Relaxed surfaces of RhHg2 (P4/mmm)

Miller indices refer to the conventional cell with roughly a = 4.6 Å, c = 3.0 Å. A slab's termination, or an adsorbate's site, needn't be the most stable one. Unless it was free, the lattice is the bulk crystal's, which may come from another functional.

A (100) slab (12 Hg and 6 Rh atoms), relaxed in r2SCAN+rVV10:
18
Lattice="3.0177 0 0 0 9.1087 0 0 0 28.003" pbc="T T F"
Hg 1.509 0 7.065
Rh 0 0 9.341
Hg 1.509 2.317 9.425
Hg 1.509 6.792 9.425
Rh 0 4.554 9.598
Hg 1.509 0 11.632
Hg 1.509 4.554 11.817
Rh 0 0 13.897
Hg 1.509 2.277 14.001
Hg 1.509 6.831 14.001
Rh 0 4.554 14.106
Hg 1.509 0 16.186
Hg 1.509 4.554 16.371
Rh 0 0 18.405
Hg 1.509 2.238 18.578
Hg 1.509 6.871 18.578
Rh 0 4.554 18.662
Hg 1.509 4.554 20.938

A (100) slab (6 Hg and 3 Rh atoms), relaxed in r2SCAN+rVV10 with the first 3 atoms held:
9
Lattice="3.0177 0 0 0 4.5543 0 0 0 25.7258" pbc="T T F"
Hg 1.509 0 11.724
Rh 0 0 14.001
Hg 1.509 2.277 14.001
Hg 1.509 0 7.14
Rh 0 0 9.434
Hg 1.509 2.277 9.516
Hg 1.509 0 16.285
Rh 0 0 18.512
Hg 1.509 2.277 18.644

A (111) slab (14 Hg and 7 Rh atoms), relaxed in r2SCAN+rVV10:
21
Lattice="5.4634 0 0 1.6668 5.2029 0 0 0 27.5521" pbc="T T F"
Hg 2.685 0.112 7.132
Hg 0.925 2.523 7.132
Rh 7.081 5.167 7.303
Rh 5.492 4.007 9.347
Hg 4.639 1.421 9.392
Hg 2.769 3.985 9.392
Hg 2.973 0.163 11.573
Hg 1.063 2.782 11.573
Rh 3.796 2.77 11.581
Rh 2.13 1.554 13.776
Hg 4.861 1.554 13.776
Hg 2.963 4.155 13.776
Rh 0.464 0.338 15.971
Hg 3.197 0.326 15.979
Hg 1.286 2.945 15.979
Hg 5.083 1.687 18.16
Hg 3.157 4.326 18.16
Rh 5.898 4.304 18.205
Rh 4.308 3.144 20.249
Hg 3.334 0.585 20.42
Hg 1.574 2.997 20.42

A (101) slab (24 Hg and 12 Rh atoms), relaxed in r2SCAN+rVV10:
36
Lattice="5.4634 0 0 0 9.1087 0 0 0 29.4336" pbc="T T F"
Hg 2.998 0 7.15
Rh 0.279 0 7.382
Hg 0.777 2.43 8.379
Hg 0.777 6.679 8.379
Hg 4.367 4.554 9.555
Rh 1.681 0 9.658
Hg 4.419 0 9.733
Rh 1.628 4.554 9.781
Hg 2.495 2.254 10.924
Hg 2.495 6.855 10.924
Hg 0.639 0 12.198
Rh 3.361 0 12.227
Hg 0.559 4.554 12.229
Rh 3.303 4.554 12.15
Hg 4.158 2.295 13.456
Hg 4.158 6.813 13.456
Hg 2.269 0 14.738
Rh 5.003 0 14.686
Hg 2.269 4.554 14.696
Rh 4.998 4.554 14.747
Hg 0.379 2.259 15.977
Hg 0.379 6.85 15.977
Hg 3.979 0 17.205
Rh 1.177 4.554 17.207
Hg 3.898 4.554 17.236
Rh 1.234 0 17.284
Hg 2.042 2.3 18.51
Hg 2.042 6.808 18.51
Rh 2.91 0 19.652
Hg 0.119 4.554 19.701
Rh 2.856 4.554 19.775
Hg 0.171 0 19.879
Hg 3.761 2.124 21.055
Hg 3.761 6.984 21.055
Rh 4.258 4.554 22.051
Hg 1.539 4.554 22.284

A (211) slab (18 Hg and 9 Rh atoms), relaxed in r2SCAN+rVV10 with the first 12 atoms held:
27
Lattice="5.4634 0 0 2.1297 6.7864 0 0 0 28.6898" pbc="T T F"
Rh 2.13 0.674 11.391
Hg 4.861 0.674 11.391
Hg 5.093 4.999 12.235
Hg 3.195 2.539 13.079
Rh 5.926 2.539 13.079
Hg 1.296 0.078 13.923
Hg 1.528 4.404 14.767
Rh 4.259 4.404 14.767
Hg 5.093 1.943 15.611
Rh 2.593 6.268 16.455
Hg 5.324 6.268 16.455
Hg 3.426 3.808 17.299
Hg 6.911 6.258 7.17
Hg 4.822 3.57 8.047
Rh 2.088 3.79 8.139
Hg 2.972 1.32 8.789
Rh 5.922 5.619 9.684
Hg 3.218 5.583 9.755
Hg 1.288 3.133 10.587
Hg 1.511 1.373 18.127
Rh 4.239 1.353 18.146
Hg 7.201 5.667 18.932
Rh 2.581 3.196 19.832
Hg 5.309 3.106 19.923
Hg 3.27 0.691 20.712
Rh 6.423 5.046 21.344
Hg 3.683 5.158 21.456
